Relaxed structures: I41/amd Zr9S2(001) on I-42d AgInTe2(001)

2 cells of Zr9S2(001) on 5 of AgInTe2(001), with [1-10] along [120]; the film is strained by +5.0% and +5.0% in the plane and −3.8% along its normal. The learned potential PET-MAD placed the film on the substrate, for up to three pairs of terminations. DFT then relaxed up to 6 Å on each side of the interface, with the rest of the substrate held and the rest of the film rigid, and the same atoms of each slab alone.

The interface (35 Ag, 35 In, 24 S, 70 Te and 108 Zr atoms), relaxed in r2SCAN+rVV10:
272
Lattice="6.4964 12.9928 0 -12.9928 6.4964 0 0 0 48" pbc="T T F"
Te -8.398 5.431 6.54
Te -1.902 5.431 6.54
Te -8.398 11.927 6.54
Te -1.902 11.927 6.54
Te 4.595 11.927 6.54
Ag -2.347 3.596 8.404
Ag -8.843 10.092 8.404
Ag -2.347 10.092 8.404
Ag 4.149 10.092 8.404
Ag -2.347 16.589 8.404
In -7.005 6.089 8.701
In -0.509 6.089 8.701
In -7.005 12.585 8.701
In -0.509 12.585 8.701
In 5.988 12.585 8.701
Te -4.85 4.731 9.845
Te 1.646 4.731 9.845
Te -4.85 11.228 9.845
Te 1.646 11.228 9.845
Te -4.85 17.724 9.845
Te -1.735 1.645 10.163
Te -8.231 8.142 10.163
Te -1.735 8.142 10.163
Te -8.231 14.638 10.163
Te -1.735 14.638 10.163
In -6.45 3.262 11.633
In 0.046 3.262 11.633
Ag -9.93 6.338 11.602
Ag -3.434 6.338 11.602
Ag 3.062 6.338 11.602
In -6.45 9.759 11.633
In 0.046 9.759 11.633
Ag -3.434 12.835 11.602
Ag 3.062 12.835 11.602
In -6.45 16.255 11.633
Te -8.121 4.9 13.197
Te -1.624 4.9 13.197
Te -11.369 8.093 13.197
Te -4.872 8.093 13.197
Te 1.624 8.093 13.197
Te -8.12 11.396 13.197
Te -1.624 11.396 13.197
Te 4.872 11.396 13.197
Te -4.872 14.589 13.197
Te 1.624 14.589 13.197
Ag 0 0 14.784
In -3.248 3.248 14.784
Ag -6.496 6.496 14.784
Ag 0 6.496 14.784
In -9.745 9.745 14.784
In -3.248 9.745 14.784
In 3.248 9.745 14.784
Ag -6.496 12.993 14.784
Ag 0 12.993 14.784
In -3.248 16.241 14.784
Te -1.596 1.624 16.37
Te -4.9 4.872 16.37
Te 1.596 4.872 16.37
Te -8.093 8.12 16.37
Te -1.596 8.12 16.37
Te -4.9 11.369 16.37
Te 1.596 11.369 16.37
Te -8.093 14.617 16.37
Te -1.596 14.617 16.37
Te -4.9 17.865 16.37
Ag -6.496 3.248 17.956
Ag 0 3.248 17.956
In -9.745 6.496 17.956
In -3.248 6.496 17.956
In 3.248 6.496 17.956
Ag -6.496 9.745 17.956
Ag 0 9.745 17.956
In -3.248 12.993 17.956
In 3.248 12.993 17.956
Ag -6.496 16.241 17.956
Te -8.121 4.845 19.543
Te -1.624 4.845 19.543
Te -11.369 8.148 19.543
Te -4.872 8.148 19.543
Te 1.624 8.148 19.543
Te -8.12 11.341 19.543
Te -1.624 11.341 19.543
Te 4.872 11.341 19.543
Te -4.872 14.645 19.543
Te 1.624 14.645 19.543
In 0 0 21.129
Ag -3.248 3.248 21.129
In -6.496 6.496 21.129
In 0 6.496 21.129
Ag -9.745 9.745 21.129
Ag -3.248 9.745 21.129
Ag 3.248 9.745 21.129
In -6.496 12.993 21.129
In 0 12.993 21.129
Ag -3.248 16.241 21.129
Te -1.652 1.624 22.715
Te -4.845 4.872 22.715
Te 1.652 4.872 22.715
Te -8.148 8.12 22.715
Te -1.652 8.12 22.715
Te -4.845 11.369 22.715
Te 1.652 11.369 22.715
Te -8.148 14.617 22.715
Te -1.652 14.617 22.715
Te -4.845 17.865 22.715
In -0.909 10.632 23.964
In -7.101 10.358 24.137
In -6.426 3.212 24.236
In -0.907 4.189 24.153
Ag -9.144 12.344 24.221
Ag 3.216 12.956 24.213
In -6.385 16.153 24.174
Ag -2.887 6.155 24.303
Ag -9.953 6.692 24.273
Ag -2.792 12.559 24.306
Te -4.584 8.429 25.087
Te -4.881 14.294 25.547
Te -4.12 2.173 25.636
Te -8.191 4.961 25.725
Te 4.965 11.268 25.666
Te -11.035 8.38 26.231
Te 0.211 9.494 26.476
Ag -6.834 9.038 26.621
In -9.09 10.582 26.575
Te -1.374 13.019 27
Te -9.23 13.577 26.994
In -2.885 15.622 26.956
Ag -0.343 0.377 27.116
Te 0.619 5.115 27.27
Ag 0.303 15.962 27.263
In -3.882 8.731 27.695
In -2.154 2.281 27.762
Ag -6.208 14.677 27.989
Te -3.111 5.436 28.051
Te -5.151 11.489 28.052
In 4.446 9.991 28.151
Te 2.878 12.381 28.197
Zr -9.368 8.109 28.584
Zr 1.454 8.107 28.61
Te -5.017 18.274 28.594
Zr -8.424 4.907 28.684
Te -6.461 7.188 28.675
Ag -1.465 8.853 28.698
Zr 0.255 11.39 28.669
Zr 0.604 2.506 29.223
Zr -10.32 11.556 29.391
Zr -7.496 10.505 29.501
Zr -1.095 14.802 29.501
Zr -5.444 4.47 29.594
Zr -0.619 5.96 29.623
Zr -2.697 12.206 29.574
Zr -8.513 14.03 29.74
Zr -3.956 15.687 29.747
Zr 1.966 14.439 29.779
Zr -2.464 3.575 30.337
Zr 5.133 12.989 30.29
Zr -5.669 13.117 30.435
Zr -3.623 7.025 30.507
Zr -4.522 9.762 30.546
Zr -6.785 16.702 30.57
Zr 2.483 10.486 30.753
Zr -10.455 6.203 31.106
Zr -0.522 9.488 31.186
Zr -7.559 7.133 31.259
Zr -9.892 9.379 31.518
Zr 1.768 7.132 31.563
Zr -0.122 12.708 31.601
Zr -1.546 16.94 31.634
S 0.609 1.572 31.717
S 2.737 13.015 31.835
S -5.531 5.432 31.911
S -1.158 6.936 31.883
S 4.198 8.779 31.914
S -6.997 9.722 31.865
S -2.561 11.157 31.879
S -4.463 16.684 31.964
Zr 0.246 4.336 32.185
Zr -8.368 12.202 32.209
Zr -3.039 14.068 32.226
Zr -5.127 2.621 32.351
Zr -1.877 1.686 32.825
Zr -2.999 5.25 32.872
Zr -5.085 11.402 32.901
Zr -6.294 14.935 32.871
Zr 4.259 11.142 33.218
Zr -5.423 7.865 33.275
Zr -2.689 8.783 33.273
Zr -5.994 18.61 33.26
Zr -8.949 6.699 34.095
Zr 0.796 9.948 34.095
Zr -6.383 4.813 34.217
Zr -0.148 6.964 34.196
Zr 3.362 8.061 34.217
Zr -11.518 8.586 34.216
Zr -8.009 9.687 34.199
Zr -1.774 11.834 34.216
Zr 1.735 12.935 34.199
Zr -3.397 16.708 34.196
Zr 2.417 5.081 34.313
Zr -0.831 14.826 34.313
Zr -3.837 2.979 35.132
Zr -1.074 3.931 35.134
Zr -7.085 12.724 35.132
Zr -4.322 13.675 35.134
Zr -3.529 6.705 35.591
Zr -4.636 9.944 35.59
Zr 5.109 13.192 35.59
Zr -6.777 16.449 35.591
Zr -11.114 6.022 36.182
Zr -6.795 7.376 36.188
Zr -1.369 9.271 36.182
Zr 2.95 10.624 36.188
S 0.447 1.998 36.522
S -5.36 4.904 36.526
S -1.003 6.359 36.508
S -7.158 10.3 36.51
S -2.801 11.742 36.522
S 2.586 13.548 36.51
S -8.608 14.649 36.526
S -4.251 16.104 36.508
Zr -8.278 4.531 36.846
Zr 1.467 7.779 36.846
Zr -9.638 8.867 36.845
Zr 0.107 12.115 36.845
Zr 0.755 4.518 37.559
Zr -8.916 12.133 37.555
Zr -2.494 14.262 37.559
Zr 0.829 15.381 37.555
Zr -1.998 2.089 37.984
Zr -2.91 4.817 37.987
Zr -5.246 11.833 37.984
Zr -6.158 14.562 37.987
Zr -8.952 6.698 38.843
Zr 0.793 9.946 38.843
Zr -5.941 5.654 38.892
Zr -1.009 7.312 38.882
Zr -11.965 7.747 38.895
Zr -4.085 8.321 38.88
Zr 3.804 8.902 38.892
Zr -7.152 9.338 38.877
Zr -2.221 10.995 38.895
Zr 5.66 11.569 38.88
Zr 2.593 12.587 38.877
Zr -4.257 17.056 38.882
Zr 1.928 6.503 39.7
Zr -10.089 10.157 39.698
Zr -0.344 13.405 39.698
Zr -1.32 16.247 39.7
Zr -4.313 2.833 40.208
Zr -0.602 4.072 40.215
Zr -7.561 12.578 40.208
Zr -3.85 13.816 40.215
Zr -1.635 0.959 40.751
Zr -3.296 5.949 40.755
Zr -4.883 10.704 40.751
Zr -6.544 15.694 40.755
Zr -6.072 7.669 41.29
Zr -2.109 8.989 41.291
Zr 3.673 10.917 41.29
Zr -5.357 18.733 41.291
S 0.83 1.937 41.423
S -5.763 4.973 41.421
S -0.724 6.645 41.406
S 3.982 8.221 41.421
S -7.451 10.009 41.403
S -2.418 11.681 41.423
S 2.294 13.257 41.403
S -3.972 16.389 41.406
Zr -8.522 5.396 41.514
Zr -9.398 8.007 41.504
Zr 1.223 8.644 41.514
Zr 0.347 11.255 41.504

The strained slab of I41/amd Zr9S2(001) alone (24 S and 108 Zr atoms), relaxed in r2SCAN+rVV10:
132
Lattice="6.4964 12.9928 0 -12.9928 6.4964 0 0 0 25.92" pbc="T T F"
Zr -8.345 4.91 6.607
Zr 1.4 8.161 6.607
Zr -9.536 8.472 6.608
Zr 0.209 11.723 6.608
Zr 0.656 2.518 7.356
Zr -5.54 4.369 7.356
Zr 2.431 5.069 7.434
Zr -0.514 6.05 7.351
Zr -7.619 10.574 7.35
Zr -2.6 12.274 7.356
Zr 2.125 13.836 7.352
Zr -8.793 14.123 7.356
Zr -0.819 14.814 7.435
Zr -3.764 15.778 7.354
Zr -2.441 3.444 8.108
Zr -5.687 13.188 8.108
Zr -3.617 6.95 8.407
Zr -4.518 9.687 8.407
Zr 5.226 12.936 8.408
Zr -6.864 16.695 8.406
Zr -10.439 6.196 8.657
Zr -7.441 7.197 8.654
Zr -0.693 9.439 8.656
Zr 2.306 10.441 8.655
Zr 1.718 7.216 9.437
Zr -9.85 9.419 9.438
Zr -0.104 12.665 9.436
Zr -1.531 16.964 9.435
S 0.645 1.521 9.668
S -5.532 5.372 9.666
S -1.146 6.845 9.656
S 4.215 8.62 9.668
S -6.988 9.791 9.659
S -2.601 11.266 9.665
S 2.755 13.038 9.657
S -4.393 16.591 9.654
Zr -5.075 2.558 9.979
Zr 0.188 4.333 9.978
Zr -8.321 12.303 9.976
Zr -3.058 14.078 9.982
Zr -1.868 1.724 10.648
Zr -3.019 5.167 10.647
Zr -5.114 11.469 10.648
Zr -6.265 14.912 10.646
Zr -5.462 7.843 11.007
Zr -2.675 8.792 11.005
Zr 4.283 11.091 11.007
Zr -5.923 18.537 11.005
Zr -8.937 6.692 11.879
Zr 0.808 9.941 11.879
Zr -6.37 4.806 12.002
Zr -0.136 6.957 11.981
Zr 3.374 8.054 12.002
Zr -11.506 8.579 12.001
Zr -7.997 9.68 11.984
Zr -1.761 11.827 12.001
Zr 1.748 12.928 11.984
Zr -3.384 16.701 11.981
Zr 2.429 5.075 12.097
Zr -0.819 14.819 12.097
Zr -3.824 2.972 12.916
Zr -1.061 3.924 12.919
Zr -7.072 12.717 12.916
Zr -4.309 13.668 12.919
Zr -3.517 6.698 13.375
Zr -4.624 9.937 13.374
Zr 5.121 13.185 13.374
Zr -6.765 16.443 13.375
Zr -11.102 6.016 13.967
Zr -6.782 7.369 13.972
Zr -1.357 9.264 13.967
Zr 2.963 10.617 13.972
S 0.46 1.991 14.307
S -5.347 4.898 14.31
S -0.99 6.353 14.292
S -7.146 10.293 14.294
S -2.789 11.736 14.307
S 2.599 13.541 14.294
S -8.596 14.642 14.31
S -4.239 16.097 14.292
Zr -8.265 4.524 14.631
Zr 1.479 7.772 14.631
Zr -9.626 8.86 14.63
Zr 0.119 12.108 14.63
Zr 0.767 4.511 15.344
Zr -8.903 12.126 15.339
Zr -2.481 14.255 15.344
Zr 0.841 15.374 15.339
Zr -1.985 2.082 15.769
Zr -2.897 4.811 15.772
Zr -5.233 11.826 15.769
Zr -6.145 14.555 15.772
Zr -8.939 6.691 16.627
Zr 0.806 9.939 16.627
Zr -5.929 5.647 16.677
Zr -0.996 7.305 16.666
Zr -11.953 7.74 16.679
Zr -4.072 8.314 16.664
Zr 3.816 8.896 16.677
Zr -7.14 9.332 16.662
Zr -2.208 10.989 16.679
Zr 5.672 11.562 16.664
Zr 2.605 12.58 16.662
Zr -4.245 17.049 16.666
Zr 1.94 6.496 17.484
Zr -10.076 10.15 17.482
Zr -0.332 13.398 17.482
Zr -1.308 16.241 17.484
Zr -4.301 2.827 17.992
Zr -0.589 4.065 17.999
Zr -7.549 12.571 17.992
Zr -3.838 13.809 17.999
Zr -1.622 0.952 18.535
Zr -3.283 5.942 18.54
Zr -4.87 10.697 18.535
Zr -6.531 15.687 18.54
Zr -6.059 7.662 19.075
Zr -2.096 8.982 19.075
Zr 3.686 10.911 19.075
Zr -5.344 18.726 19.075
S 0.842 1.93 19.207
S -5.75 4.966 19.205
S -0.712 6.638 19.191
S 3.994 8.214 19.205
S -7.438 10.002 19.187
S -2.406 11.674 19.207
S 2.307 13.251 19.187
S -3.96 16.383 19.191
Zr -8.509 5.389 19.299
Zr -9.385 8 19.288
Zr 1.235 8.637 19.299
Zr 0.359 11.248 19.288

The interface (35 Ag, 35 In, 24 S, 70 Te and 108 Zr atoms), relaxed in r2SCAN+rVV10:
272
Lattice="6.4964 12.9928 0 -12.9928 6.4964 0 0 0 50.4" pbc="T T F"
Te -8.398 5.431 7.272
Te -1.902 5.431 7.272
Te -8.398 11.927 7.272
Te -1.902 11.927 7.272
Te 4.595 11.927 7.272
Ag -2.347 3.596 9.135
Ag -8.843 10.092 9.135
Ag -2.347 10.092 9.135
Ag 4.149 10.092 9.135
Ag -2.347 16.589 9.135
In -7.005 6.089 9.433
In -0.509 6.089 9.433
In -7.005 12.585 9.433
In -0.509 12.585 9.433
In 5.988 12.585 9.433
Te -4.85 4.731 10.576
Te 1.646 4.731 10.576
Te -4.85 11.228 10.576
Te 1.646 11.228 10.576
Te -4.85 17.724 10.576
Te -1.735 1.645 10.895
Te -8.231 8.142 10.895
Te -1.735 8.142 10.895
Te -8.231 14.638 10.895
Te -1.735 14.638 10.895
Ag -9.93 6.338 12.333
Ag -3.434 6.338 12.333
Ag 3.062 6.338 12.333
Ag -3.434 12.835 12.333
Ag 3.062 12.835 12.333
In -6.45 3.262 12.365
In 0.046 3.262 12.365
In -6.45 9.759 12.365
In 0.046 9.759 12.365
In -6.45 16.255 12.365
Te -8.121 4.9 13.929
Te -1.624 4.9 13.929
Te -11.369 8.093 13.929
Te -4.872 8.093 13.929
Te 1.624 8.093 13.929
Te -8.12 11.396 13.929
Te -1.624 11.396 13.929
Te 4.872 11.396 13.929
Te -4.872 14.589 13.929
Te 1.624 14.589 13.929
Ag 0 0 15.515
In -3.248 3.248 15.515
Ag -6.496 6.496 15.515
Ag 0 6.496 15.515
In -9.745 9.745 15.515
In -3.248 9.745 15.515
In 3.248 9.745 15.515
Ag -6.496 12.993 15.515
Ag 0 12.993 15.515
In -3.248 16.241 15.515
Te -1.596 1.624 17.102
Te -4.9 4.872 17.102
Te 1.596 4.872 17.102
Te -8.093 8.12 17.102
Te -1.596 8.12 17.102
Te -4.9 11.369 17.102
Te 1.596 11.369 17.102
Te -8.093 14.617 17.102
Te -1.596 14.617 17.102
Te -4.9 17.865 17.102
Ag -6.496 3.248 18.688
Ag 0 3.248 18.688
In -9.745 6.496 18.688
In -3.248 6.496 18.688
In 3.248 6.496 18.688
Ag -6.496 9.745 18.688
Ag 0 9.745 18.688
In -3.248 12.993 18.688
In 3.248 12.993 18.688
Ag -6.496 16.241 18.688
Te -8.121 4.845 20.274
Te -1.624 4.845 20.274
Te -11.369 8.148 20.274
Te -4.872 8.148 20.274
Te 1.624 8.148 20.274
Te -8.12 11.341 20.274
Te -1.624 11.341 20.274
Te 4.872 11.341 20.274
Te -4.872 14.645 20.274
Te 1.624 14.645 20.274
In 0 0 21.86
Ag -3.248 3.248 21.86
In -6.496 6.496 21.86
In 0 6.496 21.86
Ag -9.745 9.745 21.86
Ag -3.248 9.745 21.86
Ag 3.248 9.745 21.86
In -6.496 12.993 21.86
In 0 12.993 21.86
Ag -3.248 16.241 21.86
Te -1.652 1.624 23.447
Te -4.845 4.872 23.447
Te 1.652 4.872 23.447
Te -8.148 8.12 23.447
Te -1.652 8.12 23.447
Te -4.845 11.369 23.447
Te 1.652 11.369 23.447
Te -8.148 14.617 23.447
Te -1.652 14.617 23.447
Te -4.845 17.865 23.447
Ag -3.803 6.978 24.931
In -6.652 9.9 24.94
In -0.185 9.938 24.883
In 0.038 16.177 24.927
Ag -9.773 6.453 25.019
Ag 3.22 6.534 25.015
Ag 3.307 12.912 25.135
Ag -3.54 13.232 25.094
In 0.324 2.935 25.159
In -6.419 16.061 25.196
Te -4.301 2.333 26.419
Te -7.519 5.291 26.393
Te 1.448 8.292 26.389
Te -1.49 11.805 26.428
Te -8.442 11.116 26.643
Te -4.997 8.676 26.745
Te -10.717 8.241 26.839
Te 4.874 11.251 26.792
Ag 0.914 12.969 26.918
Te -5.306 14.137 27.029
Ag -12.41 6.22 27.46
Te -1.023 3.522 27.647
In -2.474 9.623 27.943
Te -3.274 6.129 28.223
Ag -0.36 7.316 28.174
Ag -6.162 11.632 28.205
Te -3.712 17.176 28.194
In 2.674 10.033 28.332
In -5.807 4.015 28.355
Ag -6.803 7 28.57
Te -9.242 13.697 28.785
In -7.988 9.672 29.178
In 0.115 1.731 29.516
Te -3.769 11.815 29.699
Te 1.515 13.251 29.705
Zr -4.42 14.987 29.835
Zr -1.177 5.171 30.074
Zr -5.471 18.013 30.24
Zr -2.174 7.973 30.345
Zr -8.332 4.652 30.458
Zr 1.367 7.829 30.505
Zr -4.743 5.765 30.649
Zr -7.968 15.609 30.572
S 1.434 4.955 30.701
S -0.361 10.004 30.737
S 4.916 11.797 30.75
S -1.889 14.801 30.699
S -3.062 3.425 30.801
S -9.995 6.86 30.759
S -4.769 8.56 30.793
S -6.375 13.433 30.828
Zr 2.328 10.826 31.245
Zr 0.728 15.752 31.215
Zr -7.345 7.621 31.297
Zr -8.984 12.46 31.31
Zr -6.164 10.772 31.599
Zr -10.152 9.388 31.762
Zr -0.425 12.642 31.781
Zr 3.476 13.918 31.794
Zr -2.909 10.273 32.187
Zr -0.503 3.265 32.265
Zr -12.597 7.03 32.258
Zr -3.871 13.179 32.29
Zr -3.547 4.185 33.14
Zr -6.597 5.14 33.139
Zr 1.32 5.805 33.091
Zr -9.588 6.113 33.124
Zr 3.138 8.429 33.118
Zr 0.115 9.344 33.124
Zr 5.011 10.985 33.142
Zr -1.946 15.609 33.097
Zr -4.976 16.526 33.064
Zr -1.698 6.73 33.152
Zr -4.711 7.734 33.156
Zr -6.878 14.018 33.187
Zr -7.769 8.683 34.056
Zr -8.663 11.393 34.067
Zr 1.98 11.903 34.075
Zr 1.062 14.646 34.056
Zr -1.7 1.366 34.513
Zr -11.434 8.954 34.491
Zr -4.931 11.127 34.468
Zr -1.733 12.196 34.491
Zr -1.031 4.625 35.127
Zr -2.385 8.944 35.132
Zr -4.279 14.369 35.127
Zr -5.633 18.689 35.132
S -3.503 3.193 35.466
S 1.88 4.991 35.452
S -9.658 7.131 35.47
S -5.309 8.581 35.454
S 0.087 10.379 35.47
S 4.436 11.829 35.454
S -6.751 12.938 35.466
S -1.368 14.736 35.452
Zr -3.876 6.101 35.789
Zr 0.46 7.461 35.79
Zr -7.124 15.845 35.789
Zr -2.788 17.206 35.79
Zr -6.027 3.538 36.391
Zr -7.136 6.788 36.387
Zr 2.608 10.036 36.387
Zr -9.275 13.283 36.391
Zr -9.587 9.558 36.846
Zr -6.827 10.517 36.845
Zr 0.158 12.806 36.846
Zr 2.917 13.765 36.845
Zr -0.084 1.911 37.664
Zr -3.332 11.655 37.664
Zr -2.653 3.803 37.777
Zr 0.854 4.897 37.758
Zr -10.513 6.523 37.779
Zr -4.273 8.675 37.757
Zr -0.769 9.771 37.779
Zr 5.471 11.924 37.757
Zr -5.901 13.548 37.777
Zr -2.394 14.642 37.758
Zr -1.707 6.786 37.882
Zr -4.955 16.531 37.882
Zr -7.99 4.677 38.753
Zr -5.171 5.644 38.751
Zr 1.755 7.926 38.753
Zr -8.419 15.389 38.751
Zr -7.642 8.338 39.156
Zr 2.103 11.586 39.156
Zr -8.776 11.737 39.152
Zr 0.969 14.985 39.152
Zr -2.329 1.17 39.827
Zr -10.832 9.146 39.813
Zr -5.577 10.915 39.827
Zr -1.088 12.395 39.813
S -3.67 3.73 40.111
S 1.684 5.498 40.103
S -9.493 6.592 40.112
S -5.104 8.067 40.1
S 0.252 9.84 40.112
S 4.641 11.316 40.1
S -6.918 13.474 40.111
S -1.565 15.242 40.103
Zr -0.831 4.15 40.327
Zr -12.328 6.17 40.325
Zr -2.583 9.418 40.325
Zr -4.079 13.895 40.327
Zr -3.25 6.271 41.171
Zr -0.176 7.296 41.162
Zr -6.498 16.016 41.171
Zr -3.424 17.04 41.162
Zr -6.142 3.838 41.349
Zr -9.39 13.583 41.349
Zr -7.015 6.473 41.351
Zr 2.73 9.722 41.351
Zr -8.195 10.05 41.726
Zr 1.55 13.299 41.726
Zr -0.075 1.911 42.25
Zr -3.323 11.655 42.25
Zr -3.038 2.82 42.378
Zr 1.781 4.389 42.366
Zr -10.09 7.543 42.369
Zr -5.144 9.151 42.378
Zr -0.346 10.792 42.369
Zr 4.601 12.399 42.378
Zr -6.286 12.565 42.378
Zr -1.467 14.134 42.366
Zr -1.119 5.007 43.144
Zr -2.295 8.558 43.143
Zr -4.367 14.751 43.144
Zr -5.544 18.303 43.143

The strained slab of I41/amd Zr9S2(001) alone (24 S and 108 Zr atoms), relaxed in r2SCAN+rVV10:
132
Lattice="6.4964 12.9928 0 -12.9928 6.4964 0 0 0 25.92" pbc="T T F"
Zr -1.245 5.432 6.558
Zr -2.158 8.142 6.559
Zr -4.493 15.177 6.558
Zr -5.406 17.887 6.559
S -3.194 3.458 6.772
S 1.499 5.027 6.759
S -9.954 6.866 6.776
S -4.902 8.546 6.761
S -0.209 10.114 6.776
S 4.843 11.794 6.761
S -6.442 13.203 6.772
S -1.75 14.771 6.759
Zr -8.656 4.471 6.915
Zr -4.491 5.855 6.915
Zr 1.088 7.719 6.915
Zr -7.739 15.6 6.915
Zr -7.357 7.51 7.408
Zr 2.388 10.758 7.408
Zr -9.038 12.559 7.407
Zr 0.706 15.808 7.407
Zr -10.075 9.41 7.962
Zr -6.318 10.659 7.962
Zr -0.331 12.658 7.962
Zr 3.426 13.908 7.962
Zr -0.553 3.317 8.391
Zr -12.591 7.006 8.393
Zr -2.846 10.255 8.393
Zr -3.801 13.061 8.391
Zr -1.701 6.787 9.231
Zr -4.95 16.532 9.231
Zr -3.531 4.146 9.282
Zr -6.573 5.162 9.29
Zr 1.339 5.76 9.27
Zr -9.613 6.179 9.285
Zr -4.741 7.814 9.273
Zr 3.172 8.411 9.29
Zr 0.131 9.427 9.285
Zr 5.003 11.062 9.273
Zr -6.78 13.891 9.282
Zr -1.91 15.504 9.27
Zr -7.741 8.66 10.179
Zr -8.655 11.412 10.18
Zr 2.004 11.908 10.179
Zr 1.089 14.661 10.18
Zr -1.713 1.367 10.599
Zr -11.433 8.957 10.6
Zr -4.962 11.111 10.599
Zr -1.689 12.205 10.6
Zr -1.022 4.626 11.284
Zr -2.376 8.946 11.289
Zr -4.271 14.371 11.284
Zr -5.624 18.69 11.289
S -3.494 3.194 11.624
S 1.889 4.993 11.609
S -9.649 7.132 11.627
S -5.3 8.582 11.611
S 0.096 10.38 11.627
S 4.445 11.83 11.611
S -6.742 12.939 11.624
S -1.359 14.737 11.609
Zr -3.867 6.102 11.947
Zr 0.469 7.462 11.948
Zr -7.115 15.847 11.947
Zr -2.779 17.207 11.948
Zr -6.018 3.54 12.548
Zr -7.127 6.789 12.544
Zr 2.617 10.037 12.544
Zr -9.266 13.284 12.548
Zr -9.578 9.559 13.004
Zr -6.818 10.518 13.002
Zr 0.167 12.807 13.004
Zr 2.926 13.766 13.002
Zr -0.075 1.912 13.822
Zr -3.323 11.657 13.822
Zr -2.644 3.804 13.934
Zr 0.863 4.898 13.916
Zr -10.505 6.524 13.936
Zr -4.264 8.677 13.915
Zr -0.76 9.772 13.936
Zr 5.48 11.925 13.915
Zr -5.892 13.549 13.934
Zr -2.385 14.643 13.916
Zr -1.698 6.787 14.039
Zr -4.946 16.532 14.039
Zr -7.981 4.678 14.91
Zr -5.162 5.646 14.908
Zr 1.764 7.927 14.91
Zr -8.411 15.39 14.908
Zr -7.633 8.339 15.314
Zr 2.112 11.588 15.314
Zr -8.767 11.738 15.31
Zr 0.978 14.986 15.31
Zr -2.32 1.171 15.985
Zr -10.823 9.148 15.97
Zr -5.569 10.916 15.985
Zr -1.079 12.396 15.97
S -3.661 3.731 16.269
S 1.692 5.499 16.261
S -9.484 6.593 16.27
S -5.095 8.069 16.258
S 0.261 9.841 16.27
S 4.649 11.317 16.258
S -6.909 13.476 16.269
S -1.556 15.243 16.261
Zr -0.822 4.151 16.484
Zr -12.319 6.171 16.483
Zr -2.574 9.419 16.483
Zr -4.07 13.896 16.484
Zr -3.241 6.273 17.329
Zr -0.167 7.297 17.319
Zr -6.489 16.017 17.329
Zr -3.416 17.042 17.319
Zr -6.133 3.839 17.507
Zr -7.006 6.474 17.508
Zr 2.739 9.723 17.508
Zr -9.381 13.584 17.507
Zr -8.186 10.052 17.883
Zr 1.559 13.3 17.883
Zr -0.066 1.912 18.407
Zr -3.314 11.656 18.407
Zr -3.029 2.821 18.535
Zr 1.79 4.391 18.524
Zr -10.081 7.545 18.526
Zr -5.135 9.152 18.535
Zr -0.337 10.793 18.526
Zr 4.61 12.4 18.535
Zr -6.277 12.566 18.535
Zr -1.458 14.135 18.524
Zr -1.11 5.008 19.301
Zr -2.287 8.559 19.3
Zr -4.358 14.752 19.301
Zr -5.535 18.304 19.3
